Relaxed crystal structures

ZrB (R-3m), relaxed in r2SCAN+rVV10:
{"group": "R-3m", "cell": {"a": 3.186, "c": 18.865}, "sites": [["Zr", "6c", 0, 0, 0.0912], ["B", "6c", 0, 0, 0.3336]]}

ZrB (R-3m), relaxed in PBEsol:
{"group": "R-3m", "cell": {"a": 3.169, "c": 18.734}, "sites": [["Zr", "6c", 0, 0, 0.091], ["B", "6c", 0, 0, 0.3336]]}

Rb (Fm-3m), relaxed in r2SCAN+rVV10:
{"group": "Fm-3m", "cell": {"a": 7.171}, "sites": [["Rb", "4a", 0, 0, 0]]}

LiB (R-3m), relaxed in r2SCAN+rVV10:
{"group": "R-3m", "cell": {"a": 3.052, "c": 16.515}, "sites": [["Li", "6c", 0, 0, 0.083], ["B", "6c", 0, 0, 0.3333]]}
